Relaxed surfaces of NiPtO3 (R-3)

Miller indices refer to the conventional cell with roughly a = 5.2 Å, c = 13.7 Å. A slab's termination, or an adsorbate's site, needn't be the most stable one. Unless it was free, the lattice is the bulk crystal's, which may come from another functional.

A (01-12) slab (16 Ni, 48 O and 16 Pt atoms), relaxed in r2SCAN+U:
80
Lattice="10.3295 0 0 0 10.9359 0 0 0 20.2985" pbc="T T F"
O 1.921 5.958 5.825
O 6.954 0.415 5.879
O 1.857 0.504 5.903
O 0.951 3.268 5.932
O 7.061 5.963 5.878
O 0.833 8.708 5.924
O 5.974 8.717 5.928
O 6.11 3.233 5.953
Pt 2.609 4.208 6.206
Pt 7.758 4.212 6.209
Pt 7.731 9.643 6.227
Ni 0.126 1.258 6.282
Ni 5.255 1.275 6.307
Ni 0.203 6.75 6.308
Ni 5.322 6.788 6.299
Pt 2.553 9.66 6.354
O 3.705 2.574 6.844
O 8.858 2.559 6.812
O 4.237 5.227 6.88
O 9.391 5.225 6.893
O 3.655 8.019 6.939
O 8.751 8.081 6.941
O 9.337 10.692 6.913
O 4.175 10.689 6.984
Ni 2.628 1.113 7.741
Pt 0.036 3.625 7.658
Pt 5.211 3.633 7.684
Pt 5.179 9.094 7.719
Pt 10.313 9.085 7.684
Ni 7.789 1.043 7.751
Ni 2.613 6.501 7.769
Ni 7.764 6.496 7.779
O 1.746 9.986 8.124
O 0.803 1.849 8.227
O 5.977 1.851 8.234
O 1.682 4.616 8.246
O 0.784 7.323 8.246
O 6.844 4.623 8.276
O 5.968 7.329 8.267
O 6.813 10.101 8.291
O 3.483 0.848 9.521
O 8.666 0.842 9.521
O 9.523 3.607 9.528
O 3.509 6.289 9.54
O 8.658 6.306 9.547
O 4.362 3.606 9.551
O 4.367 9.075 9.601
O 9.513 9.079 9.577
Ni 2.553 4.421 10.026
Ni 2.574 9.893 10.038
Pt 5.139 1.834 10.102
Pt 10.304 1.844 10.086
Ni 7.718 4.421 10.052
Pt 5.137 7.301 10.134
Pt 10.296 7.311 10.118
Ni 7.706 9.885 10.061
O 0.98 0.244 10.83
O 6.134 0.251 10.895
O 1.477 2.924 10.917
O 6.645 2.904 10.935
O 0.964 5.719 10.866
O 6.127 5.706 10.921
O 1.485 8.38 10.936
O 6.639 8.37 10.975
Ni 5.01 4.182 11.488
Ni 10.183 4.194 11.463
Ni 5.018 9.67 11.514
Ni 10.188 9.674 11.475
Pt 2.574 1.291 11.552
Pt 7.753 1.281 11.563
Pt 2.573 6.722 11.58
Pt 7.748 6.737 11.586
O 4.24 2.225 11.836
O 9.415 2.217 11.827
O 3.268 4.968 11.939
O 4.213 7.689 11.857
O 9.405 7.676 11.855
O 3.273 10.473 11.934
O 8.457 4.974 11.951
O 8.457 10.459 11.952

A (01-12) slab with H2O added as an adsorbate (2 H, 16 Ni, 49 O and 16 Pt atoms, net moment 2 μB), relaxed in r2SCAN+U with the first 24 atoms held:
83
Lattice="10.3295 0 0 0 10.9359 0 0 0 20.2985" pbc="T T F"
O 1.921 5.958 5.825
O 6.954 0.415 5.879
O 1.857 0.504 5.903
O 0.951 3.268 5.932
O 7.061 5.963 5.878
O 0.833 8.708 5.924
O 5.974 8.717 5.928
O 6.11 3.233 5.953
Pt 2.609 4.208 6.206
Pt 7.758 4.212 6.209
Pt 7.731 9.643 6.227
Ni 0.126 1.258 6.282
Ni 5.255 1.275 6.307
Ni 0.203 6.75 6.308
Ni 5.322 6.788 6.299
Pt 2.553 9.66 6.354
O 3.705 2.574 6.844
O 8.858 2.559 6.812
O 4.237 5.227 6.88
O 9.391 5.225 6.893
O 3.655 8.019 6.939
O 8.751 8.081 6.941
O 9.337 10.692 6.913
O 4.175 10.689 6.984
Ni 7.786 1.045 7.748
Pt 0.036 3.628 7.651
Pt 5.217 3.63 7.686
Pt 5.181 9.09 7.721
Pt 10.312 9.085 7.686
Ni 2.635 1.106 7.761
Ni 2.614 6.503 7.767
Ni 7.758 6.496 7.778
O 1.756 9.986 8.129
O 0.796 1.845 8.192
O 5.981 1.846 8.222
O 1.681 4.629 8.226
O 0.778 7.32 8.242
O 6.847 4.622 8.281
O 5.968 7.327 8.274
O 6.813 10.097 8.29
O 8.679 0.825 9.512
O 9.524 3.596 9.524
O 3.507 6.293 9.543
O 4.398 3.602 9.566
O 8.637 6.296 9.552
O 4.384 9.068 9.607
O 9.5 9.069 9.581
O 3.431 0.937 9.666
Pt 10.315 1.829 10.047
Ni 2.567 4.426 9.993
Ni 7.742 4.423 10.049
Ni 2.584 9.836 10.035
Pt 5.19 1.837 10.127
Pt 5.138 7.291 10.147
Pt 10.282 7.291 10.108
Ni 7.69 9.865 10.061
O 1.003 0.214 10.731
O 1.506 2.921 10.791
O 6.165 0.234 10.906
O 6.772 2.823 10.9
O 0.951 5.707 10.856
O 6.108 5.679 10.945
O 1.478 8.352 10.916
O 6.639 8.358 11.001
Pt 2.575 1.279 11.432
Ni 4.955 4.163 11.507
Ni 10.191 4.157 11.454
Ni 10.265 9.629 11.462
Ni 5.022 9.676 11.537
Pt 7.777 1.267 11.602
Pt 2.564 6.702 11.585
Pt 7.743 6.712 11.606
O 4.316 2.22 11.875
O 9.578 2.18 11.902
O 3.228 4.948 11.945
O 4.206 7.666 11.871
O 9.401 7.658 11.857
O 3.274 10.424 11.895
O 8.577 10.5 11.898
O 8.462 4.967 11.968
H 0.545 1.697 12.844
O 1.491 1.553 13.198
H 1.513 0.714 13.677

A (01-12) slab with H2O added as an adsorbate (2 H, 16 Ni, 49 O and 16 Pt atoms, net moment 4 μB), relaxed in r2SCAN+U with the first 24 atoms held:
83
Lattice="10.3295 0 0 0 10.9359 0 0 0 20.2985" pbc="T T F"
O 1.921 5.958 5.825
O 6.954 0.415 5.879
O 1.857 0.504 5.903
O 0.951 3.268 5.932
O 7.061 5.963 5.878
O 0.833 8.708 5.924
O 5.974 8.717 5.928
O 6.11 3.233 5.953
Pt 2.609 4.208 6.206
Pt 7.758 4.212 6.209
Pt 7.731 9.643 6.227
Ni 0.126 1.258 6.282
Ni 5.255 1.275 6.307
Ni 0.203 6.75 6.308
Ni 5.322 6.788 6.299
Pt 2.553 9.66 6.354
O 3.705 2.574 6.844
O 8.858 2.559 6.812
O 4.237 5.227 6.88
O 9.391 5.225 6.893
O 3.655 8.019 6.939
O 8.751 8.081 6.941
O 9.337 10.692 6.913
O 4.175 10.689 6.984
Pt 0.038 3.627 7.65
Pt 5.214 3.63 7.685
Pt 5.179 9.089 7.721
Pt 10.313 9.085 7.682
Ni 7.786 1.042 7.752
Ni 2.637 1.109 7.758
Ni 2.623 6.501 7.78
Ni 7.755 6.5 7.779
O 1.751 9.987 8.121
O 0.804 1.846 8.208
O 5.97 1.84 8.214
O 1.679 4.631 8.232
O 0.785 7.322 8.238
O 6.849 4.621 8.269
O 5.954 7.32 8.268
O 6.812 10.098 8.289
O 8.671 0.833 9.524
O 9.527 3.603 9.518
O 8.659 6.295 9.544
O 3.385 0.934 9.647
O 4.385 3.606 9.568
O 3.475 6.3 9.595
O 4.366 9.078 9.604
O 9.51 9.069 9.574
Ni 2.574 4.441 9.99
Ni 7.732 4.417 10.032
Ni 2.571 9.878 10.02
Pt 5.159 1.82 10.106
Pt 10.315 1.839 10.062
Pt 10.295 7.297 10.106
Ni 7.705 9.875 10.054
Pt 5.128 7.299 10.16
O 0.977 0.23 10.8
O 1.527 2.919 10.823
O 6.153 0.23 10.898
O 6.702 2.874 10.896
O 0.969 5.704 10.876
O 6.135 5.704 10.91
O 1.483 8.393 10.897
O 6.658 8.36 10.968
Ni 10.17 4.186 11.432
Pt 2.582 1.279 11.505
Ni 5.112 4.107 11.495
Ni 5.035 9.646 11.542
Ni 10.182 9.661 11.463
Pt 7.777 1.258 11.564
Pt 7.753 6.727 11.584
Pt 2.529 6.812 11.582
O 9.451 2.201 11.829
O 4.335 2.197 11.877
O 4.269 7.72 11.904
O 9.414 7.666 11.852
O 3.301 10.471 11.897
O 3.381 4.986 12.006
O 8.449 4.961 11.951
O 8.476 10.452 11.986
H 2.92 4.513 12.71
H 0.928 1.583 13.217
O 1.888 1.712 13.265

A (01-12) slab (16 Ni, 48 O and 16 Pt atoms, net moment 2 μB), relaxed in r2SCAN+U with the first 24 atoms held:
80
Lattice="10.3295 0 0 0 10.9359 0 0 0 20.2985" pbc="T T F"
O 1.921 5.958 5.825
O 6.954 0.415 5.879
O 1.857 0.504 5.903
O 0.951 3.268 5.932
O 7.061 5.963 5.878
O 0.833 8.708 5.924
O 5.974 8.717 5.928
O 6.11 3.233 5.953
Pt 2.609 4.208 6.206
Pt 7.758 4.212 6.209
Pt 7.731 9.643 6.227
Ni 0.126 1.258 6.282
Ni 5.255 1.275 6.307
Ni 0.203 6.75 6.308
Ni 5.322 6.788 6.299
Pt 2.553 9.66 6.354
O 3.705 2.574 6.844
O 8.858 2.559 6.812
O 4.237 5.227 6.88
O 9.391 5.225 6.893
O 3.655 8.019 6.939
O 8.751 8.081 6.941
O 9.337 10.692 6.913
O 4.175 10.689 6.984
Ni 7.784 1.042 7.748
Ni 2.619 1.111 7.736
Pt 0.038 3.629 7.653
Pt 5.216 3.63 7.684
Pt 5.183 9.089 7.721
Pt 10.313 9.088 7.68
Ni 2.602 6.497 7.766
Ni 7.761 6.496 7.778
O 1.758 9.994 8.123
O 0.805 1.847 8.207
O 5.98 1.85 8.221
O 1.698 4.623 8.242
O 0.785 7.321 8.225
O 6.845 4.62 8.273
O 5.968 7.326 8.252
O 6.812 10.098 8.287
O 8.658 0.823 9.513
O 9.522 3.599 9.519
O 8.66 6.282 9.539
O 4.392 3.608 9.555
O 4.393 9.079 9.607
O 9.507 9.067 9.566
O 3.406 0.94 9.654
O 3.411 6.416 9.684
Ni 2.56 4.366 10.027
Ni 7.723 4.41 10.045
Ni 2.573 9.825 10.028
Pt 5.175 1.836 10.121
Pt 10.303 1.831 10.061
Pt 10.297 7.295 10.093
Ni 7.71 9.877 10.052
Pt 5.174 7.306 10.152
O 0.989 0.222 10.752
O 0.977 5.701 10.811
O 6.151 0.233 10.913
O 1.481 2.906 10.862
O 6.691 2.868 10.919
O 6.156 5.695 10.918
O 1.481 8.382 10.877
O 6.695 8.335 10.95
Pt 2.603 1.257 11.432
Ni 10.199 4.18 11.439
Ni 10.2 9.659 11.444
Ni 5.025 4.167 11.529
Pt 2.605 6.723 11.462
Pt 7.78 1.249 11.566
Pt 7.779 6.706 11.587
Ni 5.029 9.634 11.555
O 9.442 2.189 11.817
O 9.438 7.65 11.848
O 4.318 2.196 11.878
O 3.293 4.946 11.884
O 4.322 7.658 11.915
O 3.29 10.42 11.873
O 8.479 4.945 11.964
O 8.484 10.432 11.963

A (01-12) slab with NH3 added as an adsorbate (3 H, 1 N, 16 Ni, 48 O and 16 Pt atoms, net moment 4 μB), relaxed in r2SCAN+U with the first 24 atoms held:
84
Lattice="10.3295 0 0 0 10.9359 0 0 0 20.2985" pbc="T T F"
O 1.921 5.958 5.825
O 6.954 0.415 5.879
O 1.857 0.504 5.903
O 0.951 3.268 5.932
O 7.061 5.963 5.878
O 0.833 8.708 5.924
O 5.974 8.717 5.928
O 6.11 3.233 5.953
Pt 2.609 4.208 6.206
Pt 7.758 4.212 6.209
Pt 7.731 9.643 6.227
Ni 0.126 1.258 6.282
Ni 5.255 1.275 6.307
Ni 0.203 6.75 6.308
Ni 5.322 6.788 6.299
Pt 2.553 9.66 6.354
O 3.705 2.574 6.844
O 8.858 2.559 6.812
O 4.237 5.227 6.88
O 9.391 5.225 6.893
O 3.655 8.019 6.939
O 8.751 8.081 6.941
O 9.337 10.692 6.913
O 4.175 10.689 6.984
Pt 0.037 3.628 7.65
Pt 5.213 3.63 7.687
Pt 5.18 9.087 7.721
Pt 10.314 9.086 7.681
Ni 7.786 1.041 7.753
Ni 2.636 1.107 7.76
Ni 2.624 6.502 7.78
Ni 7.757 6.499 7.779
O 1.753 9.989 8.122
O 0.804 1.849 8.21
O 5.967 1.84 8.225
O 1.678 4.632 8.23
O 0.785 7.322 8.237
O 6.848 4.62 8.269
O 5.957 7.318 8.26
O 6.813 10.099 8.288
O 8.676 0.834 9.524
O 9.523 3.605 9.516
O 8.66 6.293 9.544
O 4.382 3.603 9.573
O 3.477 6.3 9.595
O 4.371 9.073 9.599
O 9.509 9.072 9.573
O 3.37 0.955 9.667
Ni 2.571 4.446 9.988
Ni 7.729 4.421 10.032
Ni 2.58 9.873 10.024
Pt 5.158 1.817 10.112
Pt 10.315 1.847 10.064
Pt 10.296 7.299 10.104
Ni 7.706 9.877 10.055
Pt 5.134 7.295 10.155
O 0.982 0.238 10.79
O 1.514 2.941 10.841
O 6.161 0.231 10.9
O 6.701 2.874 10.894
O 0.97 5.709 10.868
O 6.143 5.701 10.909
O 1.481 8.394 10.892
O 6.668 8.356 10.957
Ni 10.163 4.198 11.421
Pt 2.575 1.276 11.521
Ni 5.119 4.112 11.485
Ni 5.033 9.64 11.534
Ni 10.187 9.663 11.452
Pt 7.782 1.263 11.563
Pt 7.757 6.731 11.582
Pt 2.534 6.818 11.579
O 9.458 2.209 11.836
O 4.331 2.19 11.89
O 4.286 7.712 11.912
O 9.419 7.667 11.855
O 3.295 10.437 11.883
O 3.397 4.996 12.008
O 8.45 4.96 11.96
O 8.493 10.459 11.993
H 2.919 4.527 12.7
N 1.858 1.569 13.272
H 0.852 1.605 13.398
H 2.408 1.393 14.101

A (01-12) slab with NH3 added as an adsorbate (3 H, 1 N, 16 Ni, 48 O and 16 Pt atoms), relaxed in r2SCAN+U with the first 24 atoms held:
84
Lattice="10.3295 0 0 0 10.9359 0 0 0 20.2985" pbc="T T F"
O 1.921 5.958 5.825
O 6.954 0.415 5.879
O 1.857 0.504 5.903
O 0.951 3.268 5.932
O 7.061 5.963 5.878
O 0.833 8.708 5.924
O 5.974 8.717 5.928
O 6.11 3.233 5.953
Pt 2.609 4.208 6.206
Pt 7.758 4.212 6.209
Pt 7.731 9.643 6.227
Ni 0.126 1.258 6.282
Ni 5.255 1.275 6.307
Ni 0.203 6.75 6.308
Ni 5.322 6.788 6.299
Pt 2.553 9.66 6.354
O 3.705 2.574 6.844
O 8.858 2.559 6.812
O 4.237 5.227 6.88
O 9.391 5.225 6.893
O 3.655 8.019 6.939
O 8.751 8.081 6.941
O 9.337 10.692 6.913
O 4.175 10.689 6.984
Ni 2.628 1.113 7.735
Pt 0.037 3.625 7.658
Pt 5.211 3.631 7.683
Pt 5.178 9.095 7.725
Pt 10.313 9.084 7.685
Ni 7.79 1.042 7.751
Ni 2.614 6.502 7.771
Ni 7.762 6.498 7.781
O 1.75 9.982 8.123
O 0.803 1.848 8.226
O 5.979 1.847 8.216
O 1.684 4.614 8.25
O 0.785 7.323 8.248
O 6.844 4.624 8.272
O 5.966 7.331 8.274
O 6.813 10.102 8.287
O 3.493 0.843 9.503
O 8.673 0.838 9.525
O 4.36 3.593 9.547
O 9.528 3.607 9.532
O 3.503 6.303 9.548
O 8.667 6.295 9.547
O 4.385 9.082 9.614
O 9.51 9.073 9.577
Ni 2.564 4.429 10.027
Ni 7.714 4.411 10.044
Ni 2.595 9.88 10.028
Pt 5.145 1.82 10.094
Pt 10.31 1.842 10.086
Pt 5.135 7.308 10.142
Pt 10.3 7.307 10.119
Ni 7.701 9.879 10.056
O 0.977 0.23 10.807
O 6.158 0.247 10.881
O 1.499 2.903 10.924
O 6.66 2.89 10.908
O 0.962 5.714 10.872
O 6.123 5.693 10.924
O 1.487 8.383 10.942
O 6.669 8.341 10.953
Pt 2.557 1.301 11.54
Ni 4.999 4.151 11.489
Ni 10.172 4.196 11.456
Ni 10.184 9.672 11.461
Pt 7.756 1.287 11.55
Pt 2.577 6.721 11.59
Pt 7.751 6.714 11.583
Ni 5.139 9.646 11.726
O 9.43 2.218 11.833
O 4.29 2.23 11.855
O 3.257 4.964 11.938
O 4.222 7.672 11.881
O 9.405 7.661 11.861
O 3.35 10.542 11.853
O 8.451 4.954 11.97
O 8.46 10.447 11.976
H 7.043 9.919 13.299
N 6.056 9.782 13.55
H 5.975 8.945 14.116
H 5.751 10.571 14.108

A (01-12) slab with NH3 added as an adsorbate (3 H, 1 N, 16 Ni, 48 O and 16 Pt atoms, net moment 2 μB), relaxed in r2SCAN+U with the first 24 atoms held:
84
Lattice="10.3295 0 0 0 10.9359 0 0 0 20.2985" pbc="T T F"
O 1.921 5.958 5.825
O 6.954 0.415 5.879
O 1.857 0.504 5.903
O 0.951 3.268 5.932
O 7.061 5.963 5.878
O 0.833 8.708 5.924
O 5.974 8.717 5.928
O 6.11 3.233 5.953
Pt 2.609 4.208 6.206
Pt 7.758 4.212 6.209
Pt 7.731 9.643 6.227
Ni 0.126 1.258 6.282
Ni 5.255 1.275 6.307
Ni 0.203 6.75 6.308
Ni 5.322 6.788 6.299
Pt 2.553 9.66 6.354
O 3.705 2.574 6.844
O 8.858 2.559 6.812
O 4.237 5.227 6.88
O 9.391 5.225 6.893
O 3.655 8.019 6.939
O 8.751 8.081 6.941
O 9.337 10.692 6.913
O 4.175 10.689 6.984
Ni 2.625 1.115 7.737
Pt 0.039 3.622 7.658
Pt 5.211 3.634 7.679
Pt 5.181 9.094 7.72
Pt 10.314 9.081 7.686
Ni 7.798 1.039 7.78
Ni 2.608 6.501 7.767
Ni 7.764 6.498 7.778
O 1.747 9.984 8.122
O 0.798 1.839 8.21
O 5.973 1.846 8.209
O 1.682 4.617 8.247
O 6.845 4.632 8.261
O 0.783 7.321 8.254
O 5.964 7.325 8.262
O 6.831 10.09 8.287
O 3.499 0.836 9.511
O 4.361 3.597 9.545
O 9.546 3.602 9.538
O 3.491 6.294 9.544
O 8.658 6.301 9.555
O 4.36 9.073 9.604
O 9.529 9.073 9.581
O 8.589 0.926 9.652
Ni 2.568 4.43 10.019
Ni 7.73 4.423 10.025
Ni 2.56 9.879 10.026
Pt 0.011 1.841 10.096
Pt 5.15 1.826 10.082
Pt 5.128 7.29 10.127
Pt 10.297 7.299 10.131
Ni 7.723 9.848 10.06
O 1.009 0.227 10.827
O 6.156 0.234 10.83
O 6.671 2.913 10.84
O 1.583 2.85 10.865
O 0.952 5.695 10.891
O 6.114 5.698 10.918
O 6.645 8.349 10.952
O 1.485 8.375 10.954
Pt 7.77 1.278 11.471
Ni 5 4.159 11.465
Ni 10.137 4.173 11.465
Ni 5.09 9.634 11.502
Ni 10.207 9.676 11.487
Pt 2.585 1.291 11.571
Pt 2.574 6.716 11.592
Pt 7.738 6.715 11.598
O 4.362 2.213 11.899
O 9.507 2.217 11.868
O 3.266 4.966 11.942
O 4.225 7.681 11.87
O 9.398 7.65 11.871
O 8.485 10.422 11.923
O 3.39 10.529 11.875
O 8.423 4.956 11.989
H 5.916 1.7 13.136
N 6.925 1.574 13.307
H 7.31 2.409 13.739
H 7.097 0.77 13.903

A (01-12) slab with NH3 added as an adsorbate (3 H, 1 N, 16 Ni, 48 O and 16 Pt atoms, net moment 2 μB), relaxed in r2SCAN+U with the first 24 atoms held:
84
Lattice="10.3295 0 0 0 10.9359 0 0 0 20.2985" pbc="T T F"
O 1.921 5.958 5.825
O 6.954 0.415 5.879
O 1.857 0.504 5.903
O 0.951 3.268 5.932
O 7.061 5.963 5.878
O 0.833 8.708 5.924
O 5.974 8.717 5.928
O 6.11 3.233 5.953
Pt 2.609 4.208 6.206
Pt 7.758 4.212 6.209
Pt 7.731 9.643 6.227
Ni 0.126 1.258 6.282
Ni 5.255 1.275 6.307
Ni 0.203 6.75 6.308
Ni 5.322 6.788 6.299
Pt 2.553 9.66 6.354
O 3.705 2.574 6.844
O 8.858 2.559 6.812
O 4.237 5.227 6.88
O 9.391 5.225 6.893
O 3.655 8.019 6.939
O 8.751 8.081 6.941
O 9.337 10.692 6.913
O 4.175 10.689 6.984
Pt 0.036 3.627 7.651
Pt 5.213 3.63 7.684
Pt 5.181 9.092 7.72
Pt 10.314 9.085 7.683
Ni 7.785 1.041 7.752
Ni 2.636 1.105 7.763
Ni 2.614 6.503 7.768
Ni 7.761 6.497 7.778
O 1.755 9.982 8.126
O 0.798 1.846 8.206
O 5.973 1.844 8.221
O 1.681 4.627 8.233
O 0.782 7.322 8.242
O 6.844 4.621 8.275
O 5.969 7.329 8.272
O 6.812 10.099 8.291
O 8.663 0.828 9.523
O 9.512 3.603 9.517
O 3.511 6.296 9.544
O 8.651 6.295 9.545
O 3.402 0.922 9.647
O 4.382 3.6 9.556
O 4.38 9.077 9.603
O 9.503 9.069 9.571
Ni 2.573 4.427 10.002
Ni 2.579 9.854 10.044
Pt 5.169 1.834 10.113
Pt 10.306 1.841 10.058
Ni 7.711 4.419 10.051
Pt 5.14 7.3 10.143
Pt 10.291 7.299 10.11
Ni 7.708 9.887 10.065
O 0.981 0.229 10.77
O 1.488 2.94 10.829
O 6.167 0.249 10.903
O 6.688 2.889 10.932
O 0.962 5.718 10.855
O 6.117 5.696 10.94
O 1.477 8.362 10.929
O 6.649 8.365 10.985
Ni 10.175 4.194 11.414
Ni 10.194 9.655 11.44
Pt 2.581 1.283 11.459
Ni 4.996 4.15 11.502
Ni 5.036 9.686 11.523
Pt 7.781 1.279 11.571
Pt 2.574 6.712 11.589
Pt 7.744 6.727 11.59
O 4.315 2.21 11.874
O 9.477 2.207 11.85
O 3.248 4.952 11.949
O 4.215 7.676 11.871
O 9.404 7.664 11.852
O 3.296 10.433 11.904
O 8.461 4.967 11.96
O 8.504 10.472 11.987
H 0.769 1.687 13.212
N 1.779 1.554 13.32
H 2.186 2.375 13.76
H 1.974 0.733 13.886

A (01-12) slab (16 Ni, 48 O and 16 Pt atoms, net moment 2 μB), relaxed in r2SCAN+U with the first 24 atoms held:
80
Lattice="10.3295 0 0 0 10.9359 0 0 0 20.2985" pbc="T T F"
O 1.921 5.958 5.825
O 6.954 0.415 5.879
O 1.857 0.504 5.903
O 0.951 3.268 5.932
O 7.061 5.963 5.878
O 0.833 8.708 5.924
O 5.974 8.717 5.928
O 6.11 3.233 5.953
Pt 2.609 4.208 6.206
Pt 7.758 4.212 6.209
Pt 7.731 9.643 6.227
Ni 0.126 1.258 6.282
Ni 5.255 1.275 6.307
Ni 0.203 6.75 6.308
Ni 5.322 6.788 6.299
Pt 2.553 9.66 6.354
O 3.705 2.574 6.844
O 8.858 2.559 6.812
O 4.237 5.227 6.88
O 9.391 5.225 6.893
O 3.655 8.019 6.939
O 8.751 8.081 6.941
O 9.337 10.692 6.913
O 4.175 10.689 6.984
Ni 7.777 1.043 7.749
Ni 2.63 1.114 7.735
Pt 0.04 3.625 7.657
Pt 5.213 3.634 7.68
Pt 5.181 9.093 7.723
Pt 10.313 9.078 7.686
Ni 2.609 6.502 7.768
Ni 7.762 6.495 7.78
O 1.746 9.98 8.122
O 0.807 1.845 8.204
O 5.98 1.846 8.203
O 1.683 4.618 8.245
O 6.845 4.628 8.267
O 0.781 7.32 8.25
O 5.964 7.325 8.267
O 6.836 10.092 8.289
O 3.501 0.836 9.504
O 4.371 3.597 9.547
O 9.549 3.603 9.538
O 3.488 6.295 9.543
O 8.653 6.299 9.556
O 4.367 9.072 9.61
O 9.521 9.072 9.577
O 8.593 0.941 9.657
Ni 2.578 4.43 10.016
Ni 7.723 4.42 10.038
Ni 2.563 9.872 10.023
Pt 0.02 1.844 10.09
Pt 5.152 1.826 10.086
Pt 5.125 7.286 10.136
Pt 10.294 7.296 10.13
Ni 7.702 9.8 10.062
O 1.004 0.219 10.82
O 6.165 0.232 10.826
O 1.58 2.845 10.847
O 6.678 2.898 10.866
O 0.949 5.694 10.888
O 6.106 5.689 10.933
O 6.635 8.342 10.973
O 1.482 8.373 10.953
Pt 7.791 1.262 11.432
Ni 5.003 4.14 11.506
Ni 10.14 4.172 11.477
Ni 5.097 9.639 11.532
Ni 10.216 9.664 11.493
Pt 2.585 1.289 11.558
Pt 2.573 6.71 11.593
Pt 7.737 6.707 11.605
O 4.344 2.213 11.872
O 9.513 2.213 11.861
O 3.256 4.956 11.933
O 9.396 7.647 11.868
O 4.22 7.678 11.874
O 8.49 10.421 11.889
O 3.39 10.53 11.858
O 8.429 4.957 11.979
